Relaxed structures: amorphous SiO2/HfO2 with an oxide layer of 75% Tb and 25% Th

Each slab has the added oxide between SiO2 below and HfO2 above. Learned potentials melted, quenched and relaxed it. DFT then relaxed only its middle, for up to 12 steps.

A slab (Hf24O109Si24Tb6Th2), relaxed in r2SCAN:
165
Lattice="10.5 0 0 0 10.5 0 0 0 29" pbc="T T F"
O 3.506 0.895 5.147
O 6.03 0.002 5.274
O 0.724 1.404 5.297
O 8.492 1.073 5.375
O 3.828 8.836 5.586
Si 4.524 10.298 5.81
Si 2.151 1.126 6.03
O 1.508 7.546 6.147
Si 7.138 0.727 6.22
Si 9.848 1.529 6.154
O 7.426 4.479 6.203
O 4.62 3.964 6.259
O 1.972 4.996 6.356
O 9.909 5.659 6.437
O 9.697 3.078 6.561
Si 2.565 8.672 6.63
O 6.497 2.115 6.79
Si 0.924 6.165 6.821
O 1.912 10.171 6.751
O 2.488 2.455 6.926
Si 6.124 3.7 6.862
Si 3.104 3.962 6.926
Si 8.919 4.444 6.909
O 4.598 0.019 7.448
O 7.571 10.186 7.403
O 9.974 0.565 7.467
O 3.237 8.404 8.104
Si 8.942 10.105 8.285
O 6.092 4.233 8.405
O 3.309 4.565 8.391
O 0.801 6.593 8.39
O 8.658 4.427 8.527
O 9.435 8.549 8.52
Si 4.135 9.627 8.733
O 6.899 6.643 9.072
Si 7.3 5.043 9.225
Si 10.365 7.478 9.352
O 5.318 8.811 9.488
O 3.265 0.127 9.629
O 8.602 0.393 9.658
Si 3.731 4.805 9.929
O 4.494 6.225 9.896
Si 5.694 7.297 9.964
O 9.592 6.403 10.251
O 0.863 8.382 10.265
O 4.538 3.478 10.431
O 7.591 4.92 10.832
O 6.628 1.785 11.015
O 2.534 5.106 11.032
Si 7.894 0.711 11.082
Si 2.875 0.373 11.164
O 1.397 1.07 11.316
Si 5.181 2.421 11.484
Si 8.989 5.547 11.523
O 6.023 7.385 11.545
O 4.073 1.238 11.794
Si 1.273 8.601 11.793
O 7.498 9.879 11.792
O 2.684 9.409 11.886
O 9.195 1.36 11.965
Si 0.164 0.731 12.343
O 9.72 4.345 12.275
Si 2.434 5.781 12.508
O 1.401 7.149 12.549
O 0.132 9.572 12.48
O 9.058 6.746 12.659
O 5.286 3.244 12.852
O 3.9 6.335 12.973
Si 5.314 7.124 13.018
Tb 7.743 8.459 13.333
O 5.285 8.613 13.649
O 1.801 4.909 13.684
O 0.457 1.363 13.799
O 6.532 6.383 13.774
Tb 9.272 3.08 14.059
Hf 10.385 6.503 14.331
Si 5.566 3.016 14.436
O 7.173 3.17 14.616
O 7.38 10.012 14.844
O 4.766 1.663 14.91
O 9.447 8.085 15.006
O 9.284 5.085 15.134
Tb 2.124 1.107 15.313
O 5.055 4.338 15.268
O 1.546 6.768 15.526
O 2.961 9.604 15.488
Th 5.266 9.932 15.551
Tb 3.006 4.984 15.709
Tb 7.046 5.46 15.697
O 9.294 1.929 16.05
O 2.222 3.083 16.152
O 5.768 7.479 16.218
Tb 8.91 10.23 16.308
Th 2.193 8.109 17.156
O 6.669 0.675 17.282
O 1.325 0.78 17.371
O 7.311 3.898 17.577
O 0.108 9.043 17.619
O 3.967 1.197 17.738
O 3.303 6.181 17.789
O 7.76 6.457 17.783
O 4.337 9.036 17.798
Hf 9.032 2.637 17.877
O 4.102 3.68 17.94
O 7.748 8.997 17.91
Hf 2.317 2.52 18.141
O 0.398 3.479 18.073
Hf 6.037 7.847 18.112
Hf 5.754 2.325 18.191
O 0.547 6.541 18.224
O 9.377 0.737 18.541
Hf 9.325 7.657 18.491
O 7.555 2.059 19.178
Hf 0.62 10.401 19.225
Hf 4.064 5.09 19.325
Hf 3.956 10.392 19.345
Hf 7.42 0.079 19.37
Hf 0.319 4.999 19.427
Hf 7.449 5.091 19.365
O 5.71 6.318 19.358
O 2.194 9.051 19.615
O 2.188 1.184 19.715
O 5.511 1.091 19.771
O 9.147 3.835 19.794
O 5.733 3.871 19.846
O 2.229 4.114 19.782
O 5.814 9.119 19.831
O 9.136 6.278 19.906
O 9.323 9.121 19.919
O 0.47 5.036 21.499
O 3.956 5.037 21.499
O 7.46 5.035 21.495
O 0.469 10.287 21.503
O 3.964 10.285 21.507
O 7.468 10.286 21.508
O 0.47 2.51 21.701
O 3.967 2.509 21.7
O 7.472 2.51 21.697
O 0.464 7.761 21.694
O 3.963 7.76 21.7
O 7.465 7.76 21.691
Hf 2.218 3.627 21.987
Hf 5.717 3.626 21.981
Hf 9.221 3.624 21.984
Hf 2.213 8.877 21.988
Hf 5.715 8.877 21.991
Hf 9.216 8.877 21.987
Hf 0.47 1.038 23.091
Hf 3.969 1.04 23.09
Hf 7.47 1.043 23.09
Hf 0.464 6.291 23.084
Hf 3.961 6.288 23.084
Hf 7.463 6.29 23.08
O 5.711 4.997 23.45
O 2.22 2.189 23.517
O 5.721 2.189 23.51
O 9.219 2.19 23.517
O 2.214 4.997 23.461
O 9.214 4.999 23.451
O 2.21 7.44 23.514
O 5.715 7.437 23.512
O 9.211 7.439 23.511
O 2.216 10.246 23.462
O 5.718 10.247 23.464
O 9.223 10.247 23.46

A slab (Hf24O109Si24Tb6Th2), relaxed in r2SCAN:
165
Lattice="10.5 0 0 0 10.5 0 0 0 29" pbc="T T F"
O 4.682 3.587 5.105
O 3.889 1.062 5.189
O 7.399 4.626 5.217
O 5.248 6.187 5.182
O 4.439 8.883 5.279
O 2.062 2.992 5.541
O 0.279 1.008 5.621
Si 5.783 4.693 5.6
Si 3.622 2.554 5.828
O 9.86 3.636 5.793
O 8.658 9.953 5.878
O 9.553 6.292 5.951
Si 5.192 7.603 5.977
Si 4.602 10.347 5.986
Si 0.587 2.57 6.113
Si 8.778 4.847 6.117
O 6.201 0.14 6.154
O 6.732 8.081 6.254
O 0.325 8.695 6.388
Si 10.162 10.208 6.419
Si 7.301 9.563 6.656
Si 10.303 7.266 7.042
O 5.727 4.439 7.192
O 4.367 7.405 7.347
O 3.867 2.398 7.447
O 4.069 10.345 7.531
O 0.714 2.523 7.729
O 8.222 4.952 7.664
O 1.017 6.368 7.658
O 10.142 0.188 7.973
O 9.318 7.638 8.286
O 7.586 9.566 8.259
Si 6.739 4.906 8.35
Si 4.22 1.172 8.473
Si 10.347 1.604 8.74
O 5.857 1.413 8.832
Si 4.479 6.776 8.82
O 8.712 2.053 8.866
O 3.207 5.809 8.942
O 6.003 6.167 9.001
Si 1.619 6.18 9.207
Si 8.479 8.628 9.262
Si 7.183 2.172 9.417
O 6.801 3.777 9.503
O 3.284 1.213 9.746
O 1.35 7.677 9.885
O 4.366 7.826 10.045
O 0.477 1.353 10.196
O 1.227 5.084 10.3
O 9.652 9.158 10.255
O 7.394 8.151 10.376
O 7.179 1.929 11.014
Si 0.365 8.325 10.992
Si 3.654 1.593 11.291
O 4.026 3.128 11.542
O 4.87 0.568 11.628
Si 4.376 7.337 11.613
Si 0.83 0.733 11.665
O 4.618 5.723 11.711
O 8.118 5.534 11.822
O 0.991 9.608 11.816
Si 7.1 8.573 11.926
Tb 6.359 4.263 11.975
O 10.364 7.149 12.007
Si 6.371 0.993 12.078
O 2.313 1.236 12.125
Tb 2.488 4.684 12.089
O 7.244 10.166 12.198
O 5.604 8.143 12.315
O 3.02 7.695 12.39
O 10.286 1.303 12.744
Si 8.982 6.541 12.713
O 8.132 7.923 12.97
O 6.149 2.12 13.217
O 0.905 3.686 13.502
Si 10.273 2.558 13.838
O 8.795 3.2 13.834
O 6.379 4.816 14.071
O 2.892 5.483 14.192
O 9.335 5.94 14.197
Tb 2.948 8.875 14.211
O 4.436 0.051 14.896
O 7.141 0.259 15.034
Hf 5.677 1.692 15.12
O 4.662 7.875 15.088
Hf 8.074 4.53 15.217
O 0.003 1.734 15.273
Th 1.009 5.522 15.338
O 1.316 8.03 15.44
Th 4.81 5.593 15.492
O 4.437 3.113 15.742
Tb 9.122 10.416 15.789
Hf 5.848 9.325 15.912
O 7.125 2.897 16.072
O 7.768 8.601 16.138
O 9.793 4.196 16.29
O 1.915 3.688 16.536
O 6.943 5.819 16.529
O 5.752 0.666 17.238
Hf 0.324 2.683 17.235
O 1.803 6.083 17.408
O 9.001 1.405 17.598
Hf 3.56 2.892 17.58
O 4.324 5.092 17.584
O 2.018 1.474 17.669
Tb 0.894 8.005 17.677
O 5.594 8.347 17.663
O 9.966 9.618 17.703
O 9.358 6.643 17.823
Hf 7.516 7.456 17.761
Hf 7.126 2.311 18.013
O 5.418 3.11 18.642
O 2.488 9.073 18.634
O 7.962 3.851 18.828
O 0.302 3.987 18.858
Hf 9.034 0.013 19.249
Hf 2.102 5.312 19.25
O 7.705 9 19.154
Tb 5.591 9.967 19.213
Hf 2.139 0.298 19.316
O 3.045 3.627 19.335
Hf 5.416 5.035 19.291
Hf 9.284 5.243 19.27
O 7.126 6.239 19.564
O 7.302 1.068 19.697
O 0.265 0.97 19.813
O 3.92 0.952 19.756
O 3.864 6.267 19.841
O 0.445 6.474 19.848
O 2.067 5.141 21.439
O 5.565 5.141 21.439
O 9.061 5.143 21.442
O 2.076 10.391 21.436
O 5.577 10.391 21.44
O 9.072 10.393 21.436
O 2.069 2.42 21.629
O 5.57 2.419 21.636
O 9.069 2.423 21.633
O 2.07 7.67 21.634
O 5.572 7.67 21.636
O 9.071 7.67 21.634
Hf 0.319 1.308 21.915
Hf 3.819 1.306 21.919
Hf 7.32 1.306 21.922
Hf 0.319 6.557 21.922
Hf 3.82 6.557 21.92
Hf 7.319 6.555 21.924
Hf 2.067 3.892 23.023
Hf 5.566 3.894 23.025
Hf 9.066 3.893 23.026
Hf 2.073 9.144 23.021
Hf 5.574 9.144 23.026
Hf 9.073 9.144 23.023
O 0.319 2.745 23.446
O 3.814 2.749 23.445
O 0.312 5.188 23.396
O 3.815 5.191 23.397
O 7.31 5.188 23.4
O 0.323 7.998 23.45
O 3.822 8 23.445
O 0.322 10.44 23.389
O 3.824 10.442 23.397
O 7.325 10.44 23.399
O 7.318 2.746 23.45
O 7.324 7.996 23.451

A slab (Hf24O109Si24Tb6Th2), relaxed in r2SCAN:
165
Lattice="10.5 0 0 0 10.5 0 0 0 29" pbc="T T F"
O 6.951 3.549 5.141
O 6.337 0.711 5.211
O 4.456 2.57 5.512
O 8.089 6.135 5.467
O 9.718 8.455 5.524
Si 6.037 2.273 5.653
O 7.079 8.586 5.693
O 1.895 8.942 5.676
O 0.237 0.528 5.818
O 2.039 2.406 6.149
Si 7.242 4.876 6.114
Si 8.378 7.651 6.059
Si 0.393 9.435 6.117
Si 6.135 9.835 6.133
O 3.613 6.975 6.203
O 4.548 9.423 6.183
O 5.799 5.492 6.507
Si 3.227 8.515 6.53
O 9.952 2.892 6.639
Si 0.662 1.818 6.724
Si 3.451 2.865 6.768
O 3.433 4.455 7.05
Si 4.321 5.8 7.073
O 6.229 2.314 7.25
O 8.01 4.345 7.458
O 8.595 7.397 7.646
O 6.647 10.227 7.63
O 0.296 9.447 7.73
Si 8.977 3.139 7.922
O 2.76 8.645 8.104
O 3.767 2.085 8.185
Si 6.831 1.205 8.251
O 0.946 1.65 8.335
O 8.358 1.677 8.353
O 4.397 6.359 8.57
Si 1.286 8.733 8.792
O 0.512 7.299 8.969
Si 9.351 7.569 9.044
O 9.882 3.507 9.238
Si 4.286 1.086 9.401
O 4.432 9.948 9.494
O 5.881 1.481 9.574
Si 0.682 2.615 9.647
O 9.068 9.069 9.615
O 1.851 3.635 10.123
Si 4.635 6.04 10.13
O 8.694 6.531 10.122
O 1.438 9.575 10.187
O 5.656 4.882 10.499
O 3.164 1.27 10.562
O 6.687 9.431 10.637
O 5.036 7.509 10.654
Si 5.122 9.101 10.723
O 3.179 5.685 10.78
O 0.608 1.543 10.873
Si 8.241 9.633 10.92
Si 1.833 0.458 11.052
O 8.591 0.556 11.432
Si 2.567 4.353 11.398
Si 8.588 6.819 11.704
O 8.714 8.424 11.993
O 4.49 9.479 12.172
O 3.65 3.602 12.4
Tb 5.95 3.885 12.421
O 7.252 6.308 12.418
O 9.98 6.346 12.424
O 1.845 10.452 12.547
O 9.357 3.814 12.623
O 1.44 4.555 12.588
O 2.542 7.664 12.578
Tb 0.551 8.544 12.611
Si 10.401 4.883 13.111
Tb 9.105 1.675 13.247
Si 3.791 8.395 13.216
O 7.062 2.47 13.562
O 5.081 7.421 13.667
O 10.058 10.193 13.81
Si 6.501 6.65 13.871
Hf 2.589 3.453 14.349
O 6.2 5.126 14.289
O 3.329 1.638 14.54
O 0.822 2.553 14.572
O 0.105 5.12 14.69
O 0.677 7.997 14.715
O 3.392 8.994 14.69
O 7.3 7.594 14.892
Th 1.498 0.134 14.987
O 2.965 5.329 15.067
O 9.033 2.189 15.646
Tb 7.125 3.391 15.596
O 5.463 0.176 15.841
O 4.924 3.384 15.841
Tb 9.251 8.447 15.931
Hf 1.819 6.919 15.963
Tb 5.369 8.607 15.986
Hf 10.457 3.704 16.267
Hf 4.273 1.526 16.356
O 10.294 10.364 16.425
O 2.436 3.281 16.642
O 8.643 4.588 16.718
Hf 4.011 4.924 16.819
O 3.711 7.073 16.806
O 7.757 9.81 16.943
O 2.569 0.605 16.976
O 1.01 5.44 17.112
Hf 8.945 0.961 17.34
O 0.976 8.178 17.337
O 7.105 2.05 17.467
O 5.833 5.55 17.655
O 8.47 7.382 17.698
O 0.115 2.275 17.799
O 5.584 8.607 18.197
O 4.275 2.109 18.439
Hf 7.96 5.514 18.436
Hf 2.057 1.998 18.492
O 3.368 5.258 18.67
Hf 7.538 8.94 18.789
O 9.476 9.856 18.933
O 9.737 5.202 19.094
Hf 0.783 9.108 19.114
Hf 6.15 2.103 19.209
Hf 1.157 5.442 19.175
Th 4.721 6.871 19.288
O 1.828 0.24 19.551
O 7.043 0.331 19.636
O 7.076 3.825 19.633
O 1.783 3.614 19.683
O 7.069 7.097 19.723
O 1.841 7.334 19.706
O 0.534 2.009 21.337
O 5.783 2.009 21.343
O 0.534 5.51 21.338
O 5.783 5.508 21.344
O 0.535 9.008 21.339
O 5.784 9.008 21.343
O 3.061 2.004 21.538
O 8.309 2.004 21.539
O 3.061 5.504 21.537
O 8.31 5.505 21.538
O 3.062 9.004 21.535
O 8.312 9.003 21.539
Hf 1.949 0.254 21.822
Hf 7.198 0.253 21.828
Hf 1.949 3.754 21.822
Hf 7.197 3.754 21.827
Hf 1.949 7.254 21.821
Hf 7.198 7.254 21.827
Hf 4.534 2.002 22.928
Hf 9.786 2.003 22.922
Hf 4.533 5.503 22.927
Hf 9.785 5.504 22.924
Hf 4.534 9.002 22.926
Hf 9.786 9.002 22.925
O 0.581 0.258 23.295
O 3.389 0.253 23.35
O 5.83 0.256 23.3
O 0.581 3.755 23.294
O 3.389 3.755 23.349
O 5.83 3.756 23.301
O 8.641 3.754 23.349
O 0.582 7.256 23.296
O 3.388 7.253 23.349
O 5.829 7.257 23.301
O 8.641 0.253 23.351
O 8.64 7.253 23.352

A slab (Hf24O109Si24Tb6Th2), relaxed in r2SCAN:
165
Lattice="10.5 0 0 0 10.5 0 0 0 29" pbc="T T F"
O 7.549 8.555 5.044
O 9.002 6.321 5.225
O 10.416 8.448 5.18
O 5.518 10.246 5.388
O 6.22 2.295 5.575
Si 8.935 7.883 5.585
O 3.552 1.296 5.685
O 8.865 1.651 5.768
O 2.024 6.709 5.837
O 2.268 9.375 5.797
O 0.997 1.225 5.914
O 8.237 4.099 6.035
O 0.493 4.634 5.983
Si 5.123 1.172 6.065
Si 1.264 8.144 6.084
Si 6.49 9.203 6.122
Si 2.34 0.419 6.319
Si 7.66 2.62 6.287
Si 9.44 5.14 6.253
Si 10.136 1.412 6.738
Si 1.809 5.321 6.704
O 3.163 4.462 7.006
O 5.609 8.139 6.978
O 8.773 8.165 7.193
O 7.305 10.165 7.171
O 9.89 0.076 7.617
O 0.75 8.021 7.633
O 5.156 1.197 7.703
O 9.471 5.821 7.731
O 10.246 2.674 7.767
O 2.434 0.303 7.929
O 7.465 2.416 7.891
Si 8.641 9.618 7.895
O 1.423 5.681 8.257
O 5.323 3.706 8.403
Si 4.047 4.688 8.398
O 4.529 6.225 8.409
Si 0.167 6.698 8.429
Si 5.025 7.752 8.454
Si 6.013 2.256 8.6
O 3.753 8.69 8.87
Si 3.011 10.08 9.233
Si 10.087 3.028 9.399
O 6.269 7.683 9.451
O 8.367 9.341 9.471
O 3.344 4.316 9.794
O 1.141 2.907 9.915
O 10.466 6.99 9.998
O 6.133 1.79 10.141
O 9.27 1.756 10.067
O 9.387 4.326 10.055
O 1.706 9.8 10.123
O 3.988 0.448 10.195
Si 7.21 8.599 10.352
Si 2.177 3.782 10.773
Si 5.395 0.595 10.963
O 6.239 9.74 10.979
Si 0.785 6.549 11.346
O 1.462 5.111 11.387
O 7.85 7.736 11.541
Si 8.88 1.999 11.609
O 1.921 7.664 11.615
Si 1.64 9.259 11.628
Tb 8.28 5.264 11.905
O 2.819 2.946 12.007
O 7.831 3.167 12.101
O 0.283 9.777 12.3
O 8.21 0.751 12.367
O 5.215 1.013 12.548
O 10.2 2.382 12.541
O 10.186 6.63 12.54
O 2.766 9.889 12.632
O 6.039 5.191 12.894
Tb 8.729 9.258 12.939
Tb 1.36 1.179 13.346
Tb 4.507 3.278 13.384
O 4.683 7.552 13.525
Si 5.81 0.481 14.037
Si 5.351 6.158 13.996
O 9.064 4.872 14.075
Tb 8.596 2.534 14.249
O 6.865 9.767 14.174
Hf 3.155 8.652 14.305
O 1.831 7.111 14.469
O 9.973 0.689 14.646
Hf 10.313 6.405 14.605
O 6.319 1.916 14.652
O 2.99 2.265 14.669
O 4.189 5.152 14.663
O 9.38 8.182 14.826
O 4.567 10.339 14.923
O 1.803 10.114 15.24
O 6.39 6.482 15.261
O 0.738 5.124 15.908
Hf 10.117 9.736 15.978
O 3.892 8.008 16.101
Tb 6.171 8.906 16.218
Th 2.841 6.044 16.434
O 8.877 2.629 16.528
Th 2.902 1.15 16.558
O 8.235 10.182 16.698
O 0.741 7.904 16.804
Hf 6.71 5.523 17.017
O 8.675 5.489 17.06
Hf 10.106 4.132 17.213
O 1.453 2.864 17.275
O 5.709 0.284 17.541
Hf 7.427 1.52 17.499
O 4.709 5.308 17.599
O 6.459 3.412 17.666
O 0.526 10.459 17.692
O 6.337 7.298 17.862
Hf 1.67 8.663 18.328
O 3.142 10.043 18.337
O 2.993 7.195 18.596
O 3.624 2.107 18.672
O 0.363 4.566 18.976
O 8.426 1.201 19.092
Hf 1.866 3.303 19.219
Hf 5.03 3.624 19.233
Hf 4.867 6.918 19.31
Hf 4.761 0.171 19.366
Hf 10.076 0.267 19.475
O 3.263 4.624 19.498
O 5.461 8.825 19.831
O 0.827 1.681 19.926
O 5.854 1.809 19.892
O 5.972 5.319 19.902
O 0.506 8.93 19.874
O 4.612 0.035 21.545
O 9.863 0.033 21.537
O 4.607 3.538 21.547
O 9.859 3.541 21.537
O 4.608 7.035 21.547
O 9.86 7.034 21.537
O 1.889 0.03 21.736
O 7.137 0.032 21.738
O 1.887 3.53 21.739
O 7.134 3.534 21.742
O 1.887 7.029 21.741
O 7.136 7.032 21.743
Hf 0.777 1.779 22.021
Hf 6.024 1.782 22.031
Hf 0.773 5.28 22.024
Hf 6.022 5.284 22.032
Hf 0.776 8.779 22.022
Hf 6.025 8.783 22.03
Hf 3.359 0.029 23.128
Hf 8.613 0.031 23.123
Hf 3.357 3.529 23.131
Hf 8.612 3.533 23.125
Hf 3.359 7.029 23.131
Hf 8.613 7.031 23.126
O 4.655 1.783 23.502
O 9.907 1.785 23.491
O 4.652 5.284 23.505
O 9.905 5.285 23.498
O 4.654 8.782 23.502
O 9.907 8.781 23.493
O 2.212 1.778 23.552
O 7.467 1.782 23.552
O 2.212 5.277 23.554
O 7.465 5.282 23.555
O 2.212 8.781 23.553
O 7.466 8.784 23.553

A slab (Hf24O109Si24Tb6Th2), relaxed in r2SCAN:
165
Lattice="10.5 0 0 0 10.5 0 0 0 30" pbc="T T F"
O 5.884 4.93 5.481
O 6.747 2.186 5.568
O 7.482 9.965 5.634
O 4.007 6.961 5.766
O 6.456 7.503 5.779
O 4.28 2.982 5.93
O 2.395 1.121 6.05
O 2.08 8.963 5.974
Si 5.82 3.424 6.137
O 1.711 3.65 6.134
O 1.597 6.34 6.103
Si 5.43 6.338 6.209
Si 7.099 0.85 6.434
Si 7.484 8.54 6.445
Si 2.645 7.499 6.455
O 8.898 7.745 6.492
Si 2.865 2.581 6.57
O 9.919 5.189 6.553
Si 1.023 4.974 6.745
Si 1.762 10.338 6.804
O 0.201 0.15 7.134
O 5.765 0.5 7.334
Si 9.241 6.435 7.382
O 8.332 1.097 7.454
O 6.34 3.605 7.678
O 5.428 6.012 7.824
O 7.07 8.876 7.994
O 7.943 5.783 8.074
O 2.886 7.628 8.06
O 3.097 2.569 8.17
O 2.472 10.2 8.248
Si 9.657 0.679 8.264
O 1.308 4.886 8.347
Si 6.574 5.019 8.461
O 10.321 6.966 8.504
Si 6.027 9.979 8.584
Si 3.154 8.936 8.982
O 10.076 2.051 9.059
O 4.735 9.194 9.112
Si 0.531 5.773 9.484
Si 2.78 2.171 9.666
O 9.191 10.481 9.696
O 6.419 0.303 9.883
O 6.424 4.638 10.025
O 7.945 2.501 10.189
O 10.108 4.579 10.183
Si 0.011 2.994 10.309
O 1.656 3.031 10.349
O 3.463 1.025 10.403
O 2.455 8.797 10.409
O 1.442 6.41 10.636
Si 8.721 1.169 10.817
Si 6.93 3.441 11.066
Si 6.137 0.713 11.454
O 10.004 1.983 11.488
O 5.774 2.329 11.484
Si 2.156 7.573 11.539
O 7.721 0.572 11.944
O 3.591 7.294 12.191
O 5.098 10.249 12.214
Tb 2.774 10.353 12.248
O 7.641 4.086 12.334
O 1.245 8.432 12.542
O 1.971 1.61 12.991
O 9.577 6.567 13.396
Th 5.237 8.17 13.679
Hf 8.155 5.383 13.805
O 6.404 6.262 13.956
O 7.075 9.264 14.113
O 3.163 9.423 14.257
Si 1.742 2.25 14.436
Tb 0.147 8.013 14.52
O 2.824 3.449 14.666
O 0.278 2.726 14.849
O 9.51 10.073 15.046
Si 8.065 9.355 15.375
O 2.101 1.012 15.535
O 5.401 3.648 15.487
Si 3.244 10.354 15.595
O 4.836 0.255 15.668
O 8.186 5.177 15.758
O 8.563 7.863 15.775
Si 3.813 3.872 15.856
O 5.3 7.74 15.931
Tb 9.779 1.449 16.236
O 3.742 5.433 16.263
Tb 6.079 5.598 16.282
O 0.782 6.897 16.327
O 7.316 10.146 16.622
Tb 5.922 1.878 16.831
O 8.025 2.487 16.784
O 3.089 9.442 16.918
O 3.671 2.893 17.159
Hf 5.344 9.218 17.232
Th 9.431 6.469 17.437
Tb 2.65 6.552 17.939
O 6.582 4.328 18.343
O 4.725 0.417 18.363
O 9.46 4.454 18.428
O 9.518 8.579 18.413
O 9.602 1.152 18.486
O 1.47 4.72 18.555
O 6.762 8.568 18.573
O 4.285 8.096 18.714
O 6.994 1.234 18.835
O 1.938 1.271 18.83
O 1.628 8.336 18.811
Hf 8.22 2.973 18.878
Hf 2.825 3.263 19.008
Hf 8.288 10.014 19.008
Hf 2.877 9.924 19.083
O 3.955 5.094 19.184
O 9.626 6.503 19.896
O 4.418 2.75 20.122
Hf 5.619 4.592 20.138
Hf 0.335 1.25 20.225
Hf 0.211 4.787 20.202
Hf 0.238 8.195 20.226
Hf 5.534 1.087 20.253
Hf 5.62 8.288 20.258
O 9.621 2.919 20.411
O 9.588 10.037 20.52
O 6.385 6.441 20.611
O 4.293 9.932 20.6
O 6.911 3.008 20.665
O 1.629 3.053 20.688
O 6.901 9.908 20.692
O 1.596 10.014 20.717
O 1.491 6.447 20.751
O 0.406 1.224 22.356
O 5.658 1.221 22.358
O 0.403 4.711 22.366
O 5.653 4.711 22.36
O 0.405 8.21 22.355
O 5.656 8.211 22.353
O 2.931 1.214 22.547
O 2.927 8.208 22.544
O 8.181 1.218 22.554
O 2.927 4.71 22.56
O 8.178 4.715 22.563
O 8.178 8.216 22.551
Hf 1.811 2.961 22.846
Hf 7.063 2.965 22.848
Hf 1.811 6.459 22.845
Hf 7.063 6.464 22.843
Hf 1.815 9.962 22.833
Hf 7.066 9.966 22.841
Hf 4.397 1.211 23.937
Hf 9.65 1.215 23.941
Hf 4.398 4.709 23.943
Hf 9.647 4.714 23.949
Hf 4.396 8.209 23.933
Hf 9.647 8.214 23.938
O 0.439 2.961 24.32
O 5.687 2.963 24.317
O 0.437 6.466 24.317
O 5.687 6.463 24.309
O 0.439 9.966 24.3
O 5.686 9.962 24.305
O 3.248 2.957 24.372
O 8.499 2.964 24.377
O 3.248 6.464 24.369
O 8.497 6.469 24.371
O 3.248 9.959 24.358
O 8.5 9.965 24.369
